Relaxed surfaces of Pt2In3 (P3m1)

Miller indices refer to the conventional cell with roughly a = 4.6 Å, c = 16.7 Å. A slab's termination, or an adsorbate's site, needn't be the most stable one. Unless it was free, the lattice is the bulk crystal's, which may come from another functional.

A (01-13) slab (36 In and 24 Pt atoms), relaxed in r2SCAN with the first 24 atoms held:
60
Lattice="4.5667 0 0 -2.2834 20.5414 0 0 0 27.153" pbc="T T F"
In 0 5.351 11.395
In 2.283 12.133 11.441
In 0 18.956 11.459
Pt 2.283 6.831 11.963
Pt 0 13.672 11.967
Pt 2.283 20.481 11.995
In 2.283 1.593 12.44
In 0 8.372 12.488
In 2.283 15.248 12.468
Pt 0 3.073 13.007
In 2.283 4.622 13.526
In 0 11.327 13.627
In 2.283 18.162 13.635
Pt 2.283 12.924 14.112
Pt 0 19.758 14.121
In 2.283 7.635 14.624
In 0 0.699 14.687
In 0 14.418 14.67
Pt 2.283 2.224 15.223
Pt 0 9.115 15.192
Pt 2.283 15.957 15.196
In 0 3.877 15.668
In 2.283 10.656 15.716
In 0 17.532 15.696
In 0 6.973 7.409
In 2.282 13.834 7.462
Pt 2.284 8.474 7.844
Pt -0.001 15.349 7.868
In 2.282 16.914 7.941
In 0 10.039 7.966
In 2.283 3.074 8.342
Pt -0.001 4.568 8.794
Pt 2.281 11.409 8.756
Pt -0.001 18.217 8.836
In 2.282 19.815 9.014
In -0.002 12.968 9.248
In 2.283 6.1 9.265
Pt 2.282 0.679 9.791
In -0.001 2.255 10.285
In 2.284 9.099 10.455
In 0 15.948 10.476
Pt 0 10.655 10.926
Pt 2.283 17.502 10.949
Pt 2.282 5.312 16.182
In 0 6.845 16.675
In 2.283 13.663 16.845
In 0.001 20.531 16.888
Pt -0.001 15.244 17.343
Pt -0.001 1.575 17.351
In 0.001 9.848 17.883
In 2.282 2.968 18.14
In 2.283 16.606 18.141
Pt -0.002 4.554 18.303
Pt 0 18.197 18.278
Pt 2.284 11.357 18.352
In 2.283 19.69 18.729
In -0.001 12.884 18.755
In 2.283 5.876 19.164
Pt 0 7.435 19.29
In 2.283 8.927 19.687

A (0001) slab (9 In and 6 Pt atoms), relaxed in r2SCAN with the first 6 atoms held:
15
Lattice="4.5667 0 0 -2.2834 3.9549 0 0 0 29.2828" pbc="T T F"
Pt 0 2.637 11.783
In 2.283 1.318 12.68
Pt 0 0 13.633
In 0 2.637 14.63
In 0 0 16.335
Pt 0 2.637 17.357
In 2.283 1.318 7.149
Pt 0 0 8.069
In 0 2.637 8.983
In 0 0 10.756
In 2.283 1.318 18.288
Pt 0 0 19.165
In 0 2.637 20.328
Pt 2.283 1.318 21.128
In 0 0 22.219

A (01-12) slab (27 In and 18 Pt atoms), relaxed in r2SCAN with the first 15 atoms held:
45
Lattice="4.5667 0 0 0 18.5403 0 0 0 24.6251" pbc="T T F"
Pt 2.283 1.62 10.747
In 0 10.862 10.76
In 2.283 7.053 11.099
In 0 3.171 11.473
Pt 2.283 12.351 11.516
Pt 0 8.412 11.916
In 2.283 17.592 11.958
Pt 2.283 4.529 12.29
In 0 13.724 12.325
Pt 0 0.539 12.715
In 2.283 9.838 12.701
In 0 5.965 13.07
Pt 2.283 15.148 13.111
In 2.283 1.899 13.53
In 0 16.612 13.878
In 2.283 9.289 7.463
Pt 0 18.482 7.524
In 2.283 1.343 7.65
In 0 5.279 7.732
Pt 0 10.683 8.105
In 0 15.895 8.283
Pt 2.283 6.68 8.412
In 2.283 12.237 8.505
Pt 0 2.683 8.746
In 0 8.104 9.116
Pt 2.283 17.359 9.144
In 2.283 4.14 9.454
Pt 0 13.476 9.495
In 0 0.132 10.083
In 2.283 14.913 10.285
Pt 0 3.342 14.222
In 2.283 12.591 14.325
In 0 8.712 14.689
Pt 0 14.074 15.104
In 2.283 4.781 15.164
Pt 2.283 10.087 15.435
In 0 0.814 15.575
Pt 0 6.142 15.815
In 0 11.524 16.119
In 2.283 15.259 16.129
Pt 2.283 2.224 16.24
In 2.283 7.564 16.513
Pt 0 16.803 16.542
In 0 3.654 17.226
In 2.283 18.175 17.249

A (01-11) slab (27 In and 18 Pt atoms), relaxed in r2SCAN with the first 17 atoms held:
45
Lattice="4.5667 0 0 -2.2834 17.2284 0 0 0 25.6562" pbc="T T F"
In 0 7.561 10.788
Pt 2.283 0.835 11.019
In 2.283 11.44 11.227
In 0 15.3 11.671
In 0 2.201 12.052
Pt 0 12.67 12.291
In 2.283 6.077 12.492
Pt 2.283 16.598 12.72
In 0 9.873 12.951
Pt 2.283 3.361 13.133
In 2.283 13.943 13.346
Pt 0 7.237 13.573
In 2.283 0.53 13.8
Pt 2.283 11.173 13.999
In 0 4.603 14.194
In 2.283 8.469 14.637
Pt 0 1.743 14.869
In 0 10.9 7.202
Pt 2.283 17.062 7.518
In 2.283 14.368 7.72
In 2.283 1.186 7.945
Pt 2.283 11.717 8.433
In 0 5.057 8.852
Pt 0 15.632 8.867
In 2.283 8.961 9.093
Pt 0 2.298 9.291
In 0 13.032 9.522
Pt 2.283 6.301 9.769
In 2.283 16.747 10.058
Pt 0 10.256 10.188
In 2.283 3.583 10.27
In 0 12.421 14.998
In 2.283 16.234 15.576
In 2.283 2.997 15.991
Pt 2.283 13.614 16.158
In 0 6.932 16.351
Pt 2.283 0.263 16.554
Pt 0 4.189 16.91
In 2.283 10.886 16.866
Pt 2.283 8.145 17.346
In 0 14.839 17.269
Pt 0 12.088 17.6
In 0 1.465 17.805
In 2.283 5.439 17.895
In 0 9.4 18.243
